Relaxed structures: Ba3Cu2O5

Films of Ba3Cu2O5 with (010) faces were cut to different thicknesses. Each has the bulk's composition, and bare surfaces. Indices refer to the conventional cell of the ordered crystal (Immm). The in-plane lattice was held at the bulk's, and all atoms relaxed.

Ba3Cu2O5 (Immm), relaxed in PBEsol:
{"group": "Immm", "cell": {"a": 3.77, "b": 4.038, "c": 20.758}, "sites": [["Ba", "2a", 0, 0, 0], ["Ba", "4i", 0, 0, 0.1846], ["Cu", "4i", 0, 0, 0.4063], ["O", "2c", 0, 0, 0.5], ["O", "4i", 0, 0, 0.314], ["O", "4j", 0, 0.5, 0.4046]]}

The (010) surface of Ba3Cu2O5 (Immm), 4.0 Å film, relaxed in r2SCAN:
20
Lattice="20.9584 0 0 0 3.8089 0 0 0 15.0235" pbc="T T F"
O 8.376 0 5.72
O 12.582 0 5.72
Ba 10.479 1.904 5.689
Ba 6.415 1.904 6.265
Ba 14.544 1.904 6.265
O 3.733 1.904 7.07
O 17.226 1.904 7.07
Cu 1.881 1.904 7.403
Cu 19.077 1.904 7.403
O 10.479 0 7.457
Cu 8.598 0 7.621
Cu 12.361 0 7.621
O 0 1.904 7.566
O 6.746 0 7.953
O 14.212 0 7.953
Ba 4.065 0 8.758
Ba 16.894 0 8.758
Ba 0 0 9.334
O 2.103 1.904 9.304
O 18.856 1.904 9.304

The (010) surface of Ba3Cu2O5 (Immm), 4.0 Å film, relaxed in PBEsol:
20
Lattice="20.7574 0 0 0 3.7703 0 0 0 15.0235" pbc="T T F"
Ba 10.379 1.885 5.745
O 8.287 0 5.751
O 12.47 0 5.751
Ba 6.354 1.885 6.278
Ba 14.403 1.885 6.278
O 3.721 1.885 7.057
O 17.037 1.885 7.057
Cu 1.877 1.885 7.375
Cu 18.88 1.885 7.375
O 10.379 0 7.489
O 0 1.885 7.534
Cu 8.502 0 7.648
Cu 12.256 0 7.648
O 6.658 0 7.967
O 14.099 0 7.967
Ba 4.025 0 8.745
Ba 16.733 0 8.745
Ba 0 0 9.279
O 2.092 1.885 9.272
O 18.666 1.885 9.272

The (010) surface of Ba3Cu2O5 (Immm), 6.1 Å film, relaxed in r2SCAN:
30
Lattice="20.9584 0 0 0 3.8089 0 0 0 17.047" pbc="T T F"
O 0 1.904 6.368
O 8.389 0 6.619
O 12.569 0 6.619
Cu 1.853 1.904 6.59
O 3.721 1.904 6.559
Ba 6.345 1.904 6.568
Ba 10.479 1.904 6.605
Ba 14.614 1.904 6.568
O 17.237 1.904 6.559
Cu 19.105 1.904 6.59
Ba 0 0 8.523
Ba 3.66 0 8.523
O 6.325 0 8.523
Cu 8.392 0 8.523
O 10.479 0 8.523
Cu 12.566 0 8.523
O 14.634 0 8.523
Ba 17.299 0 8.523
O 1.84 1.904 8.523
O 19.118 1.904 8.523
O 8.389 0 10.428
O 12.569 0 10.428
Ba 10.479 1.904 10.442
Cu 1.853 1.904 10.457
O 3.721 1.904 10.488
Ba 6.345 1.904 10.479
Ba 14.614 1.904 10.479
O 17.237 1.904 10.488
Cu 19.105 1.904 10.457
O 0 1.904 10.679

The (010) surface of Ba3Cu2O5 (Immm), 6.1 Å film, relaxed in PBEsol:
30
Lattice="20.7574 0 0 0 3.7703 0 0 0 17.047" pbc="T T F"
O 0 1.885 6.352
O 8.304 0 6.624
O 12.454 0 6.624
Cu 1.837 1.885 6.594
O 3.699 1.885 6.571
Ba 6.286 1.885 6.586
Ba 10.379 1.885 6.628
Ba 14.472 1.885 6.586
O 17.058 1.885 6.571
Cu 18.92 1.885 6.594
Ba 0 0 8.523
Ba 3.623 0 8.523
O 6.253 0 8.523
Cu 8.303 0 8.523
O 10.379 0 8.523
Cu 12.455 0 8.523
O 14.504 0 8.523
Ba 17.134 0 8.523
O 1.821 1.885 8.523
O 18.937 1.885 8.523
O 8.304 0 10.422
O 12.454 0 10.422
Ba 10.379 1.885 10.419
Cu 1.837 1.885 10.453
O 3.699 1.885 10.476
Ba 6.286 1.885 10.461
Ba 14.472 1.885 10.461
O 17.058 1.885 10.476
Cu 18.92 1.885 10.453
O 0 1.885 10.695

The (010) surface of Ba3Cu2O5 (Immm), 8.1 Å film, relaxed in r2SCAN:
40
Lattice="20.9584 0 0 0 3.8089 0 0 0 19.0705" pbc="T T F"
O 8.325 0 6.114
O 12.633 0 6.114
Ba 10.479 1.904 6.083
Ba 6.31 1.904 6.309
Ba 14.648 1.904 6.309
Cu 1.819 1.904 6.642
Cu 19.139 1.904 6.642
O 0 1.904 6.789
O 3.639 1.904 6.754
O 17.319 1.904 6.754
O 10.479 0 7.85
Cu 8.442 0 7.993
Cu 12.517 0 7.993
O 6.483 0 8.118
O 14.476 0 8.118
Ba 3.712 0 8.614
Ba 17.246 0 8.614
Ba 0 0 8.812
O 1.927 1.904 9.259
O 19.031 1.904 9.259
O 8.552 0 9.812
O 12.406 0 9.812
Ba 10.479 1.904 10.259
Ba 6.767 1.904 10.456
Ba 14.192 1.904 10.456
O 3.997 1.904 10.953
O 16.962 1.904 10.953
Cu 2.038 1.904 11.077
Cu 18.921 1.904 11.077
O 0 1.904 11.221
O 6.84 0 12.316
O 10.479 0 12.281
O 14.118 0 12.316
Cu 8.66 0 12.428
Cu 12.299 0 12.428
Ba 4.169 0 12.762
Ba 16.789 0 12.762
Ba 0 0 12.987
O 2.154 1.904 12.957
O 18.805 1.904 12.957

The (010) surface of Ba3Cu2O5 (Immm), 8.1 Å film, relaxed in PBEsol:
40
Lattice="20.7574 0 0 0 3.7703 0 0 0 19.0705" pbc="T T F"
O 8.238 0 6.141
O 12.519 0 6.141
Ba 10.379 1.885 6.128
Ba 6.263 1.885 6.345
Ba 14.495 1.885 6.345
Cu 1.804 1.885 6.664
Cu 18.954 1.885 6.664
O 0 1.885 6.783
O 3.607 1.885 6.763
O 17.15 1.885 6.763
O 10.379 0 7.876
Cu 8.353 0 8.016
Cu 12.404 0 8.016
O 6.387 0 8.142
O 14.37 0 8.142
Ba 3.682 0 8.625
Ba 17.075 0 8.625
Ba 0 0 8.823
O 1.91 1.885 9.233
O 18.847 1.885 9.233
O 8.468 0 9.838
O 12.289 0 9.838
Ba 10.379 1.885 10.248
Ba 6.697 1.885 10.446
Ba 14.061 1.885 10.446
O 3.991 1.885 10.929
O 16.766 1.885 10.929
Cu 2.025 1.885 11.055
Cu 18.732 1.885 11.055
O 0 1.885 11.195
O 6.772 0 12.308
O 10.379 0 12.287
O 13.986 0 12.308
Cu 8.575 0 12.406
Cu 12.182 0 12.406
Ba 4.116 0 12.726
Ba 16.641 0 12.726
Ba 0 0 12.943
O 2.141 1.885 12.93
O 18.617 1.885 12.93
